Relaxed structures from a DFT study of Al-Ti divacancy in Al3Ti (I4/mmm)

They can include metastable forms and reference structures, such as a clean host or a free molecule. Learned potentials proposed many of the starting structures, and made any amorphous part.

A periodic cell (Al80Ti26), relaxed in r2SCAN:
106
Lattice="-11.474 0 0 0 11.474 0 5.737 -5.737 -12.8422" pbc="T T T"
Ti -5.736 -5.727 -12.835
Al -3.823 -3.826 -12.834
Ti -5.736 -1.912 -12.838
Ti -1.921 -1.913 -12.836
Al -5.74 -3.819 -10.69
Al -1.912 -3.82 -10.693
Al 1.909 -3.821 -10.702
Al -3.829 -1.909 -10.69
Al -0.003 -1.909 -10.702
Al 3.826 -1.909 -10.699
Al -5.739 -0.001 -10.699
Al -1.911 -0.001 -10.702
Al 1.909 0.001 -10.712
Al -3.828 1.916 -10.702
Al -0.003 1.918 -10.714
Al 3.825 1.917 -10.711
Al -5.739 3.828 -10.702
Al -1.911 3.828 -10.706
Al 1.908 3.828 -10.714
Al -3.828 5.738 -10.693
Al -0.002 5.736 -10.706
Al 3.826 5.736 -10.702
Ti -0.005 -3.825 -8.561
Ti 3.821 -3.822 -8.557
Al 1.904 -1.909 -8.556
Ti -7.647 -0.002 -8.554
Ti -3.826 0.003 -8.557
Ti 0.001 0.01 -8.569
Al -5.739 1.921 -8.556
Al -1.914 1.915 -8.559
Al 1.915 1.911 -8.571
Ti -3.823 3.83 -8.561
Ti 0.001 3.824 -8.567
Ti 3.816 3.824 -8.569
Al 1.91 5.739 -8.559
Al -5.736 -1.913 -8.523
Al -1.911 -1.907 -8.543
Al -5.741 5.737 -8.542
Al -1.917 5.742 -8.54
Ti -3.83 7.656 -8.531
Al -7.688 -1.914 -6.446
Al -3.781 -1.912 -6.427
Al 0.005 -1.907 -6.42
Al -5.734 0.04 -6.445
Al -1.911 0.014 -6.413
Al 1.912 0.007 -6.415
Al -7.656 1.913 -6.415
Al -3.82 1.912 -6.412
Al 0.002 1.913 -6.421
Al -5.741 3.82 -6.42
Al -1.908 3.82 -6.416
Al 1.913 3.823 -6.421
Al -7.662 5.737 -6.413
Al -3.822 5.736 -6.388
Al 0.006 5.733 -6.416
Al -5.737 7.607 -6.428
Al -1.91 7.646 -6.388
Al 1.913 7.647 -6.412
Ti -1.896 -1.897 -4.281
Al -7.539 -0.11 -4.282
Al -3.952 -0.15 -4.28
Al 0.009 0.01 -4.281
Ti -9.537 1.888 -4.281
Ti -5.735 1.923 -4.282
Ti -1.94 1.892 -4.281
Al -7.66 3.816 -4.281
Al -3.825 3.841 -4.281
Al 0.018 3.809 -4.281
Ti -5.752 5.722 -4.282
Ti -1.896 5.721 -4.281
Ti -9.539 5.767 -4.281
Al -0.015 7.649 -4.282
Al -7.497 7.78 -4.282
Ti 1.902 9.56 -4.281
Al -3.82 1.913 -2.151
Al -3.821 5.735 -2.174
Al -9.561 7.646 -2.15
Al -1.91 7.646 -2.174
Al -9.562 0.007 -2.147
Al -5.734 0.04 -2.117
Al -1.911 0.014 -2.149
Al -7.656 1.913 -2.147
Al 0.002 1.913 -2.141
Al -9.561 3.823 -2.141
Al -5.742 3.82 -2.143
Al -1.908 3.82 -2.146
Al -7.662 5.737 -2.149
Al 0.006 5.734 -2.146
Al -5.738 7.606 -2.134
Al -7.689 9.56 -2.117
Al -3.781 9.562 -2.135
Al 0.005 9.566 -2.142
Ti -7.647 -0.002 -0.009
Ti -3.827 0.003 -0.006
Al -5.739 1.921 -0.006
Al -1.914 1.915 -0.003
Ti -3.823 3.831 -0.002
Al -9.563 5.739 -0.003
Al -5.742 5.737 -0.019
Al -1.917 5.742 -0.023
Ti -0.004 7.648 -0.001
Ti -7.652 7.652 -0.005
Ti -3.831 7.656 -0.031
Al -9.569 9.565 -0.006
Al -5.736 9.562 -0.04
Al -1.911 9.566 -0.018

A periodic cell (Al80Ti26), relaxed in r2SCAN:
106
Lattice="-11.474 0 0 0 11.474 0 5.737 -5.737 -12.8422" pbc="T T T"
Ti -5.733 -5.732 -12.83
Ti -1.917 -5.732 -12.83
Al -3.825 -3.825 -12.803
Al 0.004 -3.824 -12.837
Al 3.82 -3.824 -12.838
Ti -5.732 -1.917 -12.83
Ti -1.918 -1.917 -12.83
Al -3.825 0.005 -12.837
Al -3.825 3.82 -12.838
Al -5.781 -3.825 -10.716
Al -1.869 -3.824 -10.716
Al 1.912 -3.825 -10.703
Al -3.825 -1.868 -10.716
Al 0 -1.905 -10.694
Al 3.823 -1.904 -10.695
Al -5.745 0 -10.694
Al -1.905 0.001 -10.694
Al 1.912 0.001 -10.704
Al -3.825 1.912 -10.703
Al 0 1.913 -10.704
Al 3.824 1.912 -10.704
Al -5.745 3.824 -10.695
Al -1.905 3.824 -10.695
Al 1.912 3.824 -10.704
Al -3.825 5.693 -10.716
Al 0 5.729 -10.694
Al 3.824 5.729 -10.695
Ti -7.646 -3.824 -8.559
Al 1.911 -1.916 -8.561
Ti -7.635 -0.016 -8.562
Ti -3.825 -0.005 -8.559
Ti -0.016 -0.015 -8.562
Al -5.734 1.912 -8.561
Al -1.917 1.913 -8.561
Al 1.912 1.913 -8.567
Ti -7.634 3.84 -8.563
Ti -3.826 3.829 -8.56
Ti -0.016 3.84 -8.562
Al 1.912 5.74 -8.561
Ti -0.005 7.649 -8.559
Al -5.629 -2.021 -8.544
Al -2.021 -2.021 -8.544
Al -5.628 5.847 -8.544
Al -2.022 5.846 -8.543
Al -7.656 -1.905 -6.429
Al -3.825 -1.882 -6.374
Al 0.004 -1.905 -6.429
Al -5.745 0.005 -6.428
Al -1.906 0.006 -6.428
Al 1.911 0.001 -6.426
Al -7.651 1.912 -6.426
Al -3.825 1.912 -6.421
Al 0 1.913 -6.426
Al -5.744 3.819 -6.429
Al -1.906 3.82 -6.429
Al 1.912 3.824 -6.426
Al -7.655 5.73 -6.429
Al -3.826 5.707 -6.374
Al 0.005 5.73 -6.429
Al -5.768 7.65 -6.374
Al -1.883 7.649 -6.374
Al 1.912 7.649 -6.422
Ti -5.745 -1.904 -4.293
Ti -1.905 -1.904 -4.293
Al -7.657 0.007 -4.283
Al -3.824 -0.021 -4.281
Al 0.006 0.006 -4.283
Ti -9.563 1.913 -4.273
Ti -5.734 1.912 -4.276
Ti -1.916 1.913 -4.276
Al -7.656 3.818 -4.282
Al -3.825 3.846 -4.282
Al 0.006 3.819 -4.283
Ti -9.562 5.741 -4.277
Ti -5.746 5.729 -4.293
Ti -1.906 5.729 -4.293
Al -7.629 7.649 -4.282
Al -0.022 7.649 -4.282
Ti -9.562 9.558 -4.276
Al -3.825 5.748 -2.168
Al -5.726 7.649 -2.168
Al -1.924 7.649 -2.168
Al -3.825 9.551 -2.168
Al -9.562 0.003 -2.135
Al -5.736 0.004 -2.142
Al -1.914 0.004 -2.141
Al -7.653 1.912 -2.135
Al -3.825 1.912 -2.14
Al 0.003 1.913 -2.135
Al -9.562 3.822 -2.135
Al -5.736 3.82 -2.142
Al -1.915 3.821 -2.142
Al -7.654 5.739 -2.142
Al 0.004 5.739 -2.142
Al -9.562 7.649 -2.14
Al -7.654 9.56 -2.142
Al 0.004 9.56 -2.141
Ti -3.825 3.83 -0.007
Al -5.738 5.737 -0.016
Al -1.912 5.737 -0.017
Ti -7.644 7.649 -0.007
Ti -3.825 7.649 -0.008
Ti -0.005 7.649 -0.007
Al -5.737 9.561 -0.017
Al -1.913 9.561 -0.016
Ti -3.825 11.469 -0.007

A periodic cell (Al80Ti26), relaxed in r2SCAN:
106
Lattice="-11.474 0 0 0 11.474 0 5.737 -5.737 -12.8422" pbc="T T T"
Ti -5.736 -5.732 -12.834
Ti -1.913 -5.732 -12.835
Al -3.824 -3.825 -12.813
Al 0.004 -3.824 -12.837
Al 3.821 -3.824 -12.837
Ti -5.731 -1.915 -12.825
Ti -1.917 -1.915 -12.826
Al -3.824 0.01 -12.841
Al 0 -0.002 -12.841
Al 3.826 -0.002 -12.841
Al -3.824 3.822 -12.839
Al 0 3.828 -12.84
Al 3.825 3.828 -12.84
Al -5.777 -3.829 -10.721
Al -1.873 -3.829 -10.721
Al 1.912 -3.821 -10.702
Al -3.825 -1.866 -10.706
Al -0.002 -1.905 -10.689
Al 3.827 -1.905 -10.689
Al -5.742 0.016 -10.695
Al -1.907 0.017 -10.695
Al 1.912 0.001 -10.697
Al -3.825 1.93 -10.716
Al 0.006 1.917 -10.697
Al 3.818 1.916 -10.697
Al -5.748 3.832 -10.694
Al -1.902 3.832 -10.693
Al 1.912 3.829 -10.695
Al -3.825 5.7 -10.724
Al 0.003 5.733 -10.694
Al 3.822 5.733 -10.694
Ti -7.637 -3.82 -8.558
Ti -0.013 -3.82 -8.557
Al 1.912 -1.918 -8.557
Ti -7.632 -0.017 -8.563
Ti -3.825 0.048 -8.588
Ti -0.018 -0.017 -8.563
Al -5.743 1.921 -8.558
Al -1.907 1.921 -8.558
Al 1.912 1.913 -8.551
Ti -3.825 3.819 -8.563
Ti -7.635 3.851 -8.561
Ti -0.015 3.851 -8.561
Al 1.912 5.749 -8.555
Al -5.62 5.855 -8.551
Al -5.617 -2.009 -8.539
Al -2.033 -2.008 -8.542
Al -2.031 5.855 -8.549
Al -7.635 -1.904 -6.424
Al -0.016 -1.904 -6.424
Al -5.671 -0.067 -6.442
Al -1.98 -0.067 -6.442
Al 1.912 0.001 -6.424
Al -7.625 1.885 -6.426
Al -3.825 1.901 -6.43
Al -0.025 1.885 -6.426
Al -5.745 3.819 -6.431
Al -1.905 3.82 -6.431
Al 1.912 3.816 -6.423
Al -7.644 5.737 -6.426
Al -3.825 5.688 -6.396
Al -0.006 5.737 -6.426
Al -5.767 7.673 -6.386
Al -1.884 7.673 -6.385
Al 1.912 7.651 -6.416
Al -3.826 7.686 -4.351
Ti -9.562 -1.907 -4.277
Al -7.648 0.001 -4.293
Al -3.825 -0.023 -4.324
Al -0.002 0 -4.293
Ti -5.732 1.9 -4.282
Ti -1.917 1.9 -4.281
Ti 1.911 1.913 -4.28
Al -7.641 3.821 -4.29
Al -3.825 3.814 -4.288
Al -0.008 3.821 -4.29
Ti -9.562 5.723 -4.275
Ti -5.727 5.745 -4.294
Ti -1.923 5.744 -4.293
Al -7.661 7.643 -4.282
Al 0.011 7.643 -4.282
Ti -5.761 9.559 -4.279
Ti -1.89 9.557 -4.278
Al -3.825 5.747 -2.151
Al -3.825 9.559 -2.15
Al -9.562 0.008 -2.138
Al -5.74 -0.003 -2.145
Al -1.909 -0.003 -2.144
Al -7.648 1.913 -2.137
Al -3.825 1.904 -2.147
Al -0.001 1.914 -2.137
Al -9.561 3.82 -2.138
Al -5.729 3.821 -2.14
Al -1.921 3.821 -2.14
Al -7.649 5.735 -2.141
Al 0 5.735 -2.141
Al -9.561 7.644 -2.137
Al -5.734 7.655 -2.149
Al -1.915 7.654 -2.148
Al -7.66 9.562 -2.133
Al 0.011 9.562 -2.133
Ti -3.824 -0.003 -0.006
Ti -3.824 3.828 -0.004
Ti -3.824 7.65 -0.004
Ti -7.641 7.65 -0.004
Ti -0.007 7.651 -0.004

A periodic cell (Al80Ti26), relaxed in r2SCAN:
106
Lattice="-11.474 0 0 0 11.474 0 5.737 -5.737 -12.8422" pbc="T T T"
Ti -5.73 -5.73 -12.827
Al -3.824 -3.824 -12.825
Ti -1.918 -1.918 -12.827
Al -5.741 -3.825 -10.688
Al -1.907 -3.823 -10.688
Al 1.913 -3.824 -10.703
Al -3.823 -1.907 -10.688
Al -0.002 -1.909 -10.703
Al 3.826 -1.91 -10.703
Al -5.738 -0.001 -10.703
Al -1.909 -0.002 -10.703
Al 1.912 -0.004 -10.717
Al -3.824 1.913 -10.703
Al -0.004 1.912 -10.717
Al 3.83 1.914 -10.718
Al -5.739 3.828 -10.703
Al -1.91 3.827 -10.703
Al 1.914 3.83 -10.717
Al -3.825 5.733 -10.688
Al -0.001 5.736 -10.703
Al 3.828 5.735 -10.703
Al 1.905 -1.917 -8.556
Ti 0.007 0.007 -8.578
Ti 3.826 0 -8.562
Al -5.731 1.921 -8.556
Al -1.917 1.905 -8.556
Al 1.913 1.913 -8.58
Ti 0 3.826 -8.562
Ti 3.819 3.819 -8.578
Al 1.921 5.743 -8.556
Ti -7.637 -3.817 -8.545
Al -5.737 -1.911 -8.531
Al -1.905 -1.905 -8.538
Ti -3.831 -0.011 -8.545
Ti -3.817 3.837 -8.545
Al -5.743 5.731 -8.537
Al -1.911 5.737 -8.531
Ti -3.824 7.65 -8.502
Ti -0.011 7.643 -8.545
Al -7.699 -1.901 -6.443
Al -3.793 -1.893 -6.41
Al 0.02 -1.902 -6.418
Al -1.902 0.02 -6.418
Al 1.913 0.013 -6.417
Al -5.747 0.051 -6.443
Al -7.661 1.913 -6.416
Al -3.824 1.913 -6.41
Al 0.012 1.913 -6.417
Al -5.746 3.806 -6.418
Al -1.901 3.775 -6.443
Al 1.913 3.814 -6.417
Al -7.668 5.728 -6.418
Al -3.855 5.719 -6.41
Al 0.05 5.727 -6.443
Al -5.755 7.619 -6.41
Al 1.913 7.65 -6.41
Al -1.893 7.681 -6.41
Ti -1.869 -1.869 -4.282
Al -7.542 -0.106 -4.282
Al -3.942 -0.105 -4.281
Al 0.018 0.018 -4.282
Ti -5.718 1.939 -4.282
Ti -1.931 1.887 -4.281
Ti 1.913 1.913 -4.282
Al -7.666 3.808 -4.281
Al -3.706 3.931 -4.282
Al -0.106 3.932 -4.282
Ti -5.779 5.695 -4.282
Ti -9.535 5.756 -4.281
Al -0.105 7.532 -4.281
Ti -3.824 7.65 -4.282
Al -7.543 7.768 -4.281
Ti 1.887 9.544 -4.282
Al -3.824 1.913 -2.153
Al -3.855 5.719 -2.153
Al -9.561 7.65 -2.153
Al -5.755 7.619 -2.153
Al -1.893 7.681 -2.153
Al -3.793 9.581 -2.153
Al -9.561 0.013 -2.147
Al -1.902 0.02 -2.145
Al -5.747 0.051 -2.12
Al -7.661 1.913 -2.146
Al 0.012 1.913 -2.146
Al -9.561 3.813 -2.146
Al -5.747 3.806 -2.145
Al -1.901 3.776 -2.12
Al -7.668 5.728 -2.145
Al 0.051 5.727 -2.12
Al -7.699 9.573 -2.12
Al 0.02 9.572 -2.145
Ti -3.824 7.65 -0.061
Ti -7.648 0 -0.001
Al -5.731 1.921 -0.007
Al -1.917 1.905 -0.007
Ti -3.817 3.837 -0.018
Ti 0 3.826 -0.001
Al -9.553 5.743 -0.007
Al -5.743 5.731 -0.025
Al -1.911 5.737 -0.032
Ti -0.011 7.643 -0.018
Ti -7.638 7.657 -0.018
Al -9.569 9.557 -0.007
Al -5.737 9.563 -0.032
Al -1.905 9.569 -0.025
Ti -3.831 11.463 -0.018

A periodic cell (Al80Ti26), relaxed in r2SCAN:
106
Lattice="-11.474 0 0 0 11.474 0 5.737 -5.737 -12.8422" pbc="T T T"
Ti -5.736 -5.733 -12.834
Al -3.824 -3.831 -12.815
Al 3.817 -3.828 -12.839
Ti -5.736 -1.917 -12.83
Ti -1.921 -1.916 -12.827
Al -3.825 0.005 -12.837
Al -5.777 -3.829 -10.718
Al -1.866 -3.83 -10.719
Al 1.912 -3.824 -10.711
Al -3.823 -1.883 -10.727
Al 0.008 -1.908 -10.694
Al 3.822 -1.905 -10.696
Al -5.745 -0.005 -10.687
Al -1.9 -0.009 -10.684
Al 1.911 0.001 -10.703
Al -3.822 1.915 -10.698
Al 0 1.913 -10.702
Al 3.827 1.916 -10.7
Al -5.742 3.823 -10.694
Al -1.904 3.825 -10.695
Al 1.911 3.819 -10.707
Al -3.822 5.701 -10.72
Al 0.006 5.726 -10.704
Al 3.823 5.722 -10.7
Ti 0.028 -3.832 -8.576
Al -5.647 -2.014 -8.559
Al 1.918 -1.913 -8.561
Ti -7.643 -0.009 -8.56
Ti 0.003 -0.009 -8.573
Al -1.905 1.915 -8.55
Al 1.915 1.913 -8.562
Ti -7.64 3.835 -8.566
Ti -3.817 3.828 -8.56
Ti -0.011 3.839 -8.564
Al 1.916 5.732 -8.562
Al -5.649 5.823 -8.571
Al -2.001 5.841 -8.569
Ti 3.81 7.643 -8.564
Al -1.996 -2.022 -8.54
Ti -3.821 -0.014 -8.54
Al -5.739 1.925 -8.549
Al -7.657 -1.901 -6.441
Ti -3.836 -1.923 -6.422
Al 0.007 -1.901 -6.442
Al -1.915 -0.002 -6.422
Al 1.922 0.011 -6.414
Al -5.735 0.057 -6.446
Al -7.65 1.914 -6.413
Al -3.813 1.92 -6.402
Al -0.008 1.904 -6.422
Al -5.742 3.837 -6.436
Al -1.902 3.834 -6.43
Al 1.906 3.819 -6.422
Al -7.66 5.726 -6.422
Al -3.814 5.73 -6.403
Al 0.001 5.736 -6.431
Al -5.795 7.591 -6.422
Al 1.924 7.645 -6.409
Al -1.856 7.651 -6.399
Ti -9.558 -1.905 -4.285
Ti -1.926 -1.908 -4.304
Al -7.545 -0.089 -4.275
Al -3.935 -0.084 -4.304
Al 0.003 0.008 -4.294
Ti -9.547 1.901 -4.28
Ti -5.744 1.94 -4.269
Ti -1.921 1.915 -4.271
Al -7.655 3.828 -4.282
Al -3.825 3.83 -4.283
Al 0.001 3.827 -4.282
Ti -9.551 5.747 -4.278
Ti -5.744 5.722 -4.28
Ti -1.921 5.744 -4.284
Al 0.012 7.648 -4.295
Al -7.563 7.737 -4.273
Al -3.927 7.739 -4.287
Al -1.921 0.012 -2.16
Al -9.563 7.645 -2.151
Al -1.917 7.641 -2.158
Al -9.562 0.009 -2.149
Al -5.742 0.046 -2.125
Al -7.661 1.918 -2.14
Al -3.82 1.92 -2.15
Al 0.001 1.912 -2.142
Al -9.567 3.823 -2.138
Al -5.736 3.824 -2.134
Al -1.912 3.823 -2.141
Al -7.664 5.735 -2.145
Al -3.817 5.734 -2.148
Al 0.004 5.739 -2.144
Al -5.741 7.609 -2.126
Al -7.685 9.564 -2.125
Al -3.795 9.563 -2.117
Al 0.003 9.564 -2.146
Ti -7.651 -0.002 -0.001
Ti -3.828 -0.009 -0.017
Al -5.733 1.917 -0.001
Ti -3.82 3.83 -0.001
Al -5.74 5.729 -0.005
Al -1.913 5.737 -0.001
Ti -7.646 7.65 -0.011
Ti -3.83 7.65 -0.014
Ti -0.004 7.645 -0.001
Al -9.566 9.557 -0.001
Al -5.743 9.562 -0.029
Al -1.907 9.561 -0.008

A periodic cell (Al80Ti26), relaxed in r2SCAN:
106
Lattice="-11.474 0 0 0 11.474 0 5.737 -5.737 -12.8422" pbc="T T T"
Ti -5.736 -1.932 -12.838
Ti -1.921 -1.92 -12.837
Ti 1.923 -1.92 -12.837
Al 0.001 -0.027 -12.825
Al -5.736 -3.836 -10.698
Al -1.909 -3.835 -10.699
Al 1.911 -3.835 -10.699
Al -3.828 -1.924 -10.696
Al 0.001 -1.924 -10.696
Al 3.83 -1.924 -10.696
Al -5.736 -0.013 -10.697
Al -1.915 -0.014 -10.701
Al 1.917 -0.014 -10.701
Al -3.826 1.902 -10.705
Al 0.001 1.901 -10.706
Al 3.828 1.902 -10.705
Al -5.736 3.813 -10.708
Al -1.907 3.813 -10.709
Al 1.909 3.813 -10.709
Al -3.82 5.723 -10.703
Al 0.001 5.724 -10.707
Al 3.822 5.723 -10.703
Al -1.905 -1.923 -8.554
Al 1.907 -1.923 -8.554
Ti 0.001 -0.003 -8.561
Al -5.736 1.914 -8.559
Al -1.916 1.898 -8.561
Al 1.918 1.898 -8.561
Ti -3.814 3.817 -8.568
Ti 0.001 3.805 -8.567
Ti 3.816 3.817 -8.568
Al -5.736 5.71 -8.579
Ti 0.001 7.637 -8.556
Al -5.736 -1.931 -8.543
Ti -7.64 -0.014 -8.546
Ti -3.832 -0.014 -8.546
Al -1.907 5.727 -8.548
Al 1.909 5.727 -8.548
Ti -7.649 7.636 -8.547
Ti -3.823 7.636 -8.547
Al -5.736 7.552 -6.501
Al -7.685 -1.945 -6.445
Al -3.787 -1.945 -6.445
Al 0.001 -1.917 -6.412
Al -5.736 0.035 -6.447
Al -1.921 -0.004 -6.409
Al 1.923 -0.004 -6.409
Al -7.647 1.916 -6.414
Al -3.826 1.915 -6.414
Al 0.001 1.893 -6.418
Al -5.736 3.829 -6.422
Al -1.905 3.805 -6.419
Al 1.907 3.805 -6.419
Al -7.669 5.721 -6.406
Al -3.803 5.721 -6.406
Al 0.001 5.717 -6.417
Al -1.912 7.632 -6.389
Al 1.914 7.632 -6.389
Al -7.547 -0.102 -4.281
Al -3.925 -0.103 -4.281
Al 0.001 0.002 -4.281
Ti -9.525 1.886 -4.281
Ti -5.736 1.94 -4.281
Ti -1.947 1.886 -4.281
Al 0.001 3.779 -4.281
Al -7.647 3.855 -4.281
Al -3.826 3.855 -4.281
Ti -1.88 5.714 -4.281
Ti 1.882 5.713 -4.281
Ti -5.736 5.811 -4.281
Al 0.001 7.641 -4.281
Al -5.737 9.037 -4.281
Ti -1.904 9.553 -4.281
Ti 1.906 9.553 -4.281
Al -9.551 -0.004 -2.153
Al -1.921 -0.004 -2.153
Al -7.669 5.721 -2.156
Al -3.803 5.721 -2.156
Al -9.56 7.632 -2.174
Al -1.912 7.632 -2.174
Al -5.736 0.035 -2.115
Al -7.647 1.915 -2.148
Al -3.826 1.916 -2.148
Al 0.001 1.893 -2.144
Al -9.567 3.805 -2.143
Al -5.736 3.829 -2.14
Al -1.905 3.805 -2.143
Al 0.001 5.717 -2.145
Al -5.736 7.552 -2.061
Al -7.685 9.53 -2.117
Al -3.787 9.53 -2.117
Al 0.001 9.557 -2.15
Al -9.556 1.898 -0.002
Al -5.736 1.914 -0.003
Al -1.916 1.898 -0.001
Al -9.565 5.727 -0.014
Al -1.907 5.727 -0.014
Ti -7.649 7.636 -0.015
Ti -3.823 7.636 -0.015
Ti 0.001 7.637 -0.006
Al -5.736 9.543 -0.019
Al -9.567 9.551 -0.008
Al -1.905 9.551 -0.008
Ti -7.64 11.46 -0.016
Ti -3.832 11.46 -0.016
Ti 0.001 11.471 -0.001

A periodic cell (Al80Ti26), relaxed in r2SCAN:
106
Lattice="-11.474 0 0 0 11.474 0 5.737 -5.737 -12.8422" pbc="T T T"
Al -3.824 -3.827 -12.836
Ti -5.732 -1.911 -12.832
Ti -1.917 -1.911 -12.832
Al -5.74 -3.823 -10.693
Al -1.909 -3.823 -10.693
Al 1.913 -3.821 -10.702
Al -3.824 -1.912 -10.692
Al -0.002 -1.912 -10.702
Al 3.827 -1.912 -10.702
Al -5.739 -0.003 -10.704
Al -1.91 -0.003 -10.703
Al 1.913 -0.006 -10.71
Al -3.824 1.916 -10.703
Al -0.003 1.914 -10.711
Al 3.828 1.914 -10.711
Al -5.739 3.825 -10.702
Al -1.91 3.825 -10.702
Al 1.913 3.825 -10.712
Al -3.824 5.731 -10.695
Al -0.002 5.734 -10.701
Al 3.827 5.734 -10.701
Al 1.913 -1.914 -8.555
Ti -7.644 0.002 -8.557
Ti -0.005 0.002 -8.557
Al -5.735 1.917 -8.552
Al -1.914 1.917 -8.552
Al 1.913 1.91 -8.569
Ti -3.824 3.828 -8.562
Ti 0.005 3.826 -8.572
Ti 3.82 3.826 -8.572
Al 1.913 5.746 -8.558
Al -5.741 -1.908 -8.546
Al -1.908 -1.908 -8.546
Ti -3.824 -0.004 -8.543
Al -5.735 5.733 -8.537
Al -1.913 5.733 -8.537
Ti -7.635 7.649 -8.545
Ti -0.014 7.649 -8.545
Ti -3.824 7.652 -8.518
Al -3.824 -1.883 -6.494
Al -7.707 -1.904 -6.447
Al 0.058 -1.904 -6.447
Al -5.748 0.047 -6.426
Al -1.901 0.047 -6.427
Al 1.913 0.02 -6.407
Al -7.661 1.915 -6.411
Al -3.824 1.905 -6.404
Al 0.012 1.915 -6.411
Al -5.739 3.816 -6.418
Al -1.91 3.816 -6.418
Al 1.913 3.824 -6.417
Al -7.656 5.732 -6.409
Al -3.824 5.725 -6.367
Al 0.008 5.732 -6.409
Al -5.748 7.622 -6.413
Al -1.9 7.622 -6.413
Al 1.913 7.635 -6.409
Al -3.824 -0.258 -4.281
Al -7.55 -0.109 -4.281
Al -0.099 -0.109 -4.281
Ti -5.724 1.886 -4.281
Ti -1.924 1.886 -4.281
Ti 1.913 1.881 -4.281
Al -7.654 3.816 -4.281
Al -3.824 3.793 -4.282
Al 0.006 3.816 -4.281
Ti -5.738 5.719 -4.281
Ti -1.911 5.719 -4.281
Ti 1.913 5.78 -4.281
Al -7.53 7.773 -4.281
Al -0.119 7.773 -4.281
Ti -3.824 7.872 -4.281
Ti 1.913 9.56 -4.281
Al -9.561 0.02 -2.156
Al -7.661 1.915 -2.151
Al -3.824 1.905 -2.158
Al 0.012 1.915 -2.151
Al -7.656 5.732 -2.154
Al -3.824 5.725 -2.195
Al 0.008 5.732 -2.154
Al -9.561 7.635 -2.154
Al -5.748 0.047 -2.136
Al -1.901 0.047 -2.136
Al -9.561 3.824 -2.145
Al -5.739 3.816 -2.144
Al -1.91 3.816 -2.144
Al -5.748 7.622 -2.15
Al -1.9 7.622 -2.149
Al -7.707 9.57 -2.116
Al -3.824 9.591 -2.069
Al 0.058 9.57 -2.116
Ti -7.644 0.002 -0.006
Ti -3.824 -0.004 -0.02
Ti -0.005 0.002 -0.006
Al -5.735 1.917 -0.01
Al -1.914 1.917 -0.01
Ti -3.824 3.829 -0.001
Al -9.561 5.746 -0.004
Al -5.735 5.733 -0.025
Al -1.913 5.733 -0.026
Ti -7.635 7.649 -0.017
Ti -0.014 7.649 -0.017
Ti -3.824 7.652 -0.044
Al -9.561 9.56 -0.007
Al -5.741 9.566 -0.016
Al -1.908 9.566 -0.016
